Relaxed surfaces of RuIn2 (P4/mmm)

Miller indices refer to the conventional cell with roughly a = 4.6 Å, c = 3.1 Å. A slab's termination, or an adsorbate's site, needn't be the most stable one. Unless it was free, the lattice is the bulk crystal's, which may come from another functional.

A (100) slab (8 In and 4 Ru atoms), relaxed in RPBE:
12
Lattice="3.0884 0 0 0 9.2898 0 0 0 23.7098" pbc="T T F"
In 1.544 0 6.988
Ru 0 0 9.325
In 1.544 2.411 9.381
In 1.544 6.878 9.381
Ru 0 4.645 9.841
In 1.544 0 11.646
In 1.544 4.645 12.063
Ru 0 0 13.868
In 1.544 2.233 14.329
In 1.544 7.056 14.329
Ru 0 4.645 14.385
In 1.544 4.645 16.722

A (100) slab with F added as an adsorbate (1 F, 16 In and 8 Ru atoms), relaxed in RPBE with the first 14 atoms held:
25
Lattice="6.1769 0 0 0 9.2898 0 0 0 23.7098" pbc="T T F"
In 1.544 0 5.738
In 4.633 0 5.738
Ru 0 0 8.075
Ru 3.088 0 8.075
In 1.544 2.411 8.131
In 4.633 2.411 8.131
In 1.544 6.878 8.131
In 4.633 6.878 8.131
Ru 0 4.645 8.591
Ru 3.088 4.645 8.591
In 1.544 0 10.396
In 4.633 0 10.396
In 1.544 4.645 10.813
In 4.633 4.645 10.813
Ru 0 0 12.615
Ru 3.088 0 12.613
In 1.551 2.228 13.068
In 4.626 2.228 13.068
Ru 0 4.645 13.097
In 1.551 7.062 13.068
In 4.626 7.062 13.068
Ru 3.088 4.645 13.218
In 1.497 4.645 15.419
In 4.68 4.645 15.419
F 3.088 4.645 17.01

A (100) slab with F added as an adsorbate (1 F, 16 In and 8 Ru atoms), relaxed in RPBE with the first 14 atoms held:
25
Lattice="6.1769 0 0 0 9.2898 0 0 0 23.7098" pbc="T T F"
In 1.544 0 5.738
In 4.633 0 5.738
Ru 0 0 8.075
Ru 3.088 0 8.075
In 1.544 2.411 8.131
In 4.633 2.411 8.131
In 1.544 6.878 8.131
In 4.633 6.878 8.131
Ru 0 4.645 8.591
Ru 3.088 4.645 8.591
In 1.544 0 10.396
In 4.633 0 10.396
In 1.544 4.645 10.813
In 4.633 4.645 10.813
Ru 0.001 0.009 12.617
Ru 3.097 0.008 12.613
In 1.547 2.228 13.067
In 4.645 2.245 13.071
Ru 3.074 4.652 13.104
In 1.547 7.076 13.068
In 4.644 7.06 13.063
Ru 0.034 4.655 13.198
In 1.668 4.639 15.408
In 4.671 4.66 15.416
F 0.692 4.567 17.213
